Relaxed point defects in Ag3VO4 (C2/c)

Each is one defect in a periodic cell, named by the atoms that it adds and removes. Nearby atoms may have rearranged, and its site needn't be the most stable one. Unless it was free, the lattice is the bulk crystal's, which may come from another functional.

V in place of one O atom (Ag24O31V9, charge +2, atomic moments summing to 2.7 μB), loosely relaxed in r2SCAN:
64
Lattice="0 9.9695 0 10.0841 0 -0.0192 4.4045 0 -9.2065" pbc="T T T"
Ag 9.414 2.516 -9.181
Ag 11.017 9.438 -8.484
O 13.011 6.605 -8.374
Ag 6.369 2.27 -8.325
Ag 11.245 4.816 -8.322
O 8.241 9.129 -8.332
Ag 6.444 7.211 -8.228
O 7.932 4.238 -8.15
O 13.052 1.765 -7.929
O 4.658 4.069 -7.355
O 9.759 1.307 -7.302
O 4.539 8.824 -7.312
O 9.687 6.163 -7.112
V 8.416 0.227 -6.964
V 13.352 0.209 -7.029
V 13.337 7.528 -6.986
V 13.333 3.219 -6.928
V 8.289 5.193 -6.773
O 6.941 1.099 -6.654
O 12.047 8.763 -6.627
O 11.945 4.067 -6.442
O 6.918 6.241 -6.382
O 3.619 6.608 -5.6
O 8.739 9.229 -5.585
Ag 10.402 2.315 -5.486
O 8.568 4.099 -5.449
Ag 5.343 4.642 -5.431
Ag 10.292 7.279 -5.388
Ag 5.564 9.578 -5.425
Ag 4.09 2.14 -4.623
Ag 7.326 2.53 -4.525
Ag 7.312 7.395 -4.491
Ag 2.305 0.033 -4.394
Ag 2.663 4.668 -4.3
Ag 9.254 0.296 -3.768
Ag 4.25 7.654 -3.785
O 5.943 0.993 -3.72
Ag 9.196 5.196 -3.687
O 10.871 3.378 -3.627
O 5.755 5.648 -3.622
O 11.007 8.353 -3.631
O 7.535 8.797 -2.766
O 2.567 6.241 -2.661
O 2.491 1.393 -2.605
O 7.564 3.857 -2.411
V 6.182 9.857 -2.389
V 11.163 2.357 -2.282
V 1.206 7.265 -2.297
V 6.069 4.722 -2.188
O 4.753 8.916 -2.127
O 9.715 1.386 -1.957
O 9.838 6.355 -2.004
O 4.776 3.646 -1.864
O 6.532 0.797 -0.975
Ag 8.018 7.638 -1.014
Ag 3.122 0.274 -0.874
O 1.372 3.349 -0.882
Ag 3.064 5.149 -0.852
O 6.232 5.898 -0.896
O 1.576 8.188 -0.871
Ag 8.047 2.69 -0.663
Ag 10.145 9.797 -0.473
Ag 10.045 5.03 -0.189
Ag 4.801 7.369 -0.105

V in place of one O atom (Ag24O31V9, charge +4, atomic moments summing to 0.9 μB), loosely relaxed in r2SCAN:
64
Lattice="0 9.9695 0 10.0841 0 -0.0192 4.4045 0 -9.2065" pbc="T T T"
Ag 9.417 2.474 -9.207
Ag 11.095 9.521 -8.454
Ag 6.402 2.231 -8.362
O 8.275 9.154 -8.381
Ag 11.209 4.777 -8.304
Ag 6.483 7.26 -8.253
O 12.88 6.702 -8.248
O 7.902 4.226 -8.098
O 13.146 1.785 -8.008
O 4.631 4.164 -7.356
O 9.771 1.337 -7.329
O 4.534 8.836 -7.275
O 9.683 6.151 -7.097
V 8.443 0.229 -6.999
V 3.424 0.308 -6.993
V 13.361 3.224 -6.957
V 13.261 7.6 -6.889
O 6.95 1.081 -6.685
V 8.258 5.208 -6.748
O 11.961 4.01 -6.451
O 12.179 9.108 -6.509
O 6.897 6.287 -6.383
O 8.789 9.213 -5.636
Ag 10.301 2.38 -5.5
O 3.506 6.657 -5.538
O 8.498 4.156 -5.381
Ag 5.345 4.668 -5.447
Ag 10.279 7.171 -5.365
Ag 5.649 9.51 -5.435
Ag 4.106 2.045 -4.697
Ag 7.284 2.516 -4.544
Ag 7.307 7.382 -4.488
Ag 12.142 0.076 -4.442
Ag 2.713 4.604 -4.27
Ag 9.211 0.294 -3.818
O 5.93 0.943 -3.755
Ag 4.255 7.615 -3.709
O 10.994 8.231 -3.673
O 10.878 3.404 -3.648
Ag 9.153 5.191 -3.605
O 5.704 5.612 -3.617
O 7.552 8.748 -2.782
O 2.495 1.354 -2.715
O 2.556 6.176 -2.622
O 7.556 3.842 -2.415
V 6.207 9.827 -2.404
V 11.17 2.345 -2.334
V 1.21 7.218 -2.278
V 6.053 4.703 -2.179
O 4.789 8.901 -2.09
O 9.713 1.385 -2.033
O 9.834 6.318 -1.919
O 4.764 3.634 -1.82
O 6.6 0.787 -1.015
Ag 7.971 7.613 -0.984
Ag 3.135 0.278 -0.941
O 1.379 3.275 -0.898
O 6.241 5.872 -0.884
O 1.59 8.214 -0.907
Ag 3.074 5.137 -0.8
Ag 8.066 2.67 -0.706
Ag 10.07 9.738 -0.595
Ag 0.067 5.121 -0.093
Ag 4.88 7.401 -0.084

V in place of one Ag atom (Ag23O32V9, charge +4), loosely relaxed in r2SCAN:
64
Lattice="0 9.9695 0 10.0841 0 -0.0192 4.4045 0 -9.2065" pbc="T T T"
Ag 14.458 5.113 -9.218
Ag 9.453 7.537 -9.2
O 8.257 9.219 -8.455
Ag 11.428 9.673 -8.385
O 13.192 1.604 -8.251
Ag 11.417 4.752 -8.258
O 12.984 6.637 -8.286
Ag 6.38 7.311 -8.264
V 6.374 2.969 -8.196
O 7.702 4.121 -8.145
O 6.827 1.53 -7.368
O 4.951 3.654 -7.388
O 9.732 1.36 -7.344
V 8.323 0.376 -7.18
O 4.637 8.607 -7.235
O 9.691 6.005 -7.084
V 3.394 2.633 -6.908
V 13.317 7.622 -6.913
V 8.255 5.187 -6.69
O 12.134 3.633 -6.561
O 11.91 8.623 -6.562
O 6.942 6.271 -6.441
O 8.327 9.477 -5.735
O 3.528 6.553 -5.56
O 3.754 1.705 -5.543
Ag 10.363 2.341 -5.453
Ag 5.329 9.699 -5.527
O 8.446 4.073 -5.395
Ag 5.166 4.806 -5.384
Ag 10.247 7.214 -5.416
Ag 12.301 9.879 -4.764
Ag 7.271 7.47 -4.577
Ag 2.193 4.951 -4.497
Ag 7.266 2.51 -4.439
Ag 9.197 0.233 -3.871
O 6.032 0.878 -3.81
Ag 4.186 7.688 -3.821
Ag 4.245 2.679 -3.665
Ag 9.163 5.191 -3.652
O 10.775 8.303 -3.652
O 10.918 3.335 -3.521
O 5.801 5.796 -3.527
O 2.42 1.13 -2.898
O 7.632 8.721 -2.777
O 2.492 6.351 -2.657
V 11.206 2.105 -2.367
O 7.531 3.933 -2.404
V 6.281 9.784 -2.435
V 11.171 7.307 -2.296
O 4.867 8.834 -2.157
V 6.064 4.827 -2.145
O 9.801 1.193 -2.041
O 9.839 6.239 -1.897
O 4.682 3.749 -1.842
Ag 3.121 0.035 -1.164
O 6.615 0.75 -1.023
Ag 8.022 7.622 -0.954
Ag 3.122 5.351 -0.863
O 1.417 8.315 -0.901
Ag 8.178 2.702 -0.811
O 6.219 5.863 -0.759
O 1.618 2.7 -0.64
Ag 5.264 2.494 -0.097
Ag 9.855 9.748 -0.114

V in place of one Ag atom (Ag23O32V9, charge +3, atomic moments summing to 0.9 μB), loosely relaxed in r2SCAN:
64
Lattice="0 9.9695 0 10.0841 0 -0.0192 4.4045 0 -9.2065" pbc="T T T"
Ag 4.4 5.089 -9.182
Ag 9.427 7.526 -9.211
O 8.228 9.208 -8.443
Ag 11.427 9.671 -8.386
O 13.196 1.593 -8.265
Ag 11.414 4.745 -8.274
O 12.975 6.642 -8.281
Ag 6.391 7.304 -8.271
V 6.383 2.895 -8.207
O 7.785 4.078 -8.141
O 9.755 1.327 -7.354
O 4.917 3.642 -7.364
V 8.335 0.36 -7.159
O 6.878 1.517 -7.211
O 4.639 8.603 -7.237
O 9.685 6.009 -7.095
V 3.406 2.629 -6.92
V 13.316 7.626 -6.91
V 8.251 5.16 -6.725
O 12.143 3.634 -6.575
O 11.919 8.637 -6.554
O 6.942 6.253 -6.453
O 8.383 9.433 -5.721
O 3.761 1.69 -5.553
O 3.524 6.561 -5.554
Ag 10.359 2.346 -5.481
Ag 5.339 9.699 -5.533
O 8.464 4.085 -5.398
Ag 5.192 4.781 -5.408
Ag 10.252 7.211 -5.417
Ag 12.3 9.903 -4.746
Ag 7.266 7.463 -4.587
Ag 7.265 2.51 -4.462
Ag 2.207 4.949 -4.502
Ag 9.203 0.241 -3.87
O 6.033 0.865 -3.806
Ag 4.176 7.693 -3.815
Ag 4.246 2.676 -3.682
O 10.898 3.355 -3.558
Ag 9.173 5.204 -3.647
O 10.797 8.292 -3.647
O 5.778 5.786 -3.547
O 2.42 1.184 -2.875
O 7.619 8.708 -2.771
O 2.501 6.337 -2.62
V 11.192 2.16 -2.361
O 7.521 3.928 -2.423
V 6.268 9.774 -2.432
V 1.096 7.302 -2.263
V 6.055 4.821 -2.163
O 4.842 8.843 -2.148
O 9.794 1.223 -2.048
O 4.684 3.738 -1.855
O 9.838 6.25 -1.879
Ag 3.102 0.105 -1.122
O 6.6 0.745 -1.024
Ag 8.023 7.624 -0.946
O 1.421 8.329 -0.901
Ag 8.166 2.704 -0.817
Ag 3.087 5.289 -0.834
O 6.217 5.861 -0.779
O 1.528 2.895 -0.721
Ag 5.235 2.49 -0.089
Ag 9.871 9.763 -0.121

One interstitial He atom (Ag6HeO8V2), relaxed in r2SCAN with the lattice free:
17
Lattice="-0.224 -5.0428 0.164 -4.7205 12.3519 -0.404 3.4741 -24.6935 -8.26" pbc="T T T"
O 2.129 -23.1 -7.492
Ag 0.746 -19.82 -7.444
He -0.302 -16.884 -7.341
O -1.025 -13.905 -6.67
V -2.198 -9.806 -6.491
O 1.412 -16.085 -5.846
O -1.683 -5.824 -5.348
Ag -0.282 -12.795 -4.992
Ag -2.972 -2.564 -4.434
Ag -1.003 -4.775 -3.571
O 0.375 -11.725 -3.25
O -2.615 -1.324 -2.64
V -3.82 4.677 -2.465
O -0.228 -3.663 -1.887
O -3.511 5.718 -1.132
Ag -1.963 2.563 -1.049
Ag -0.435 -0.326 -0.382
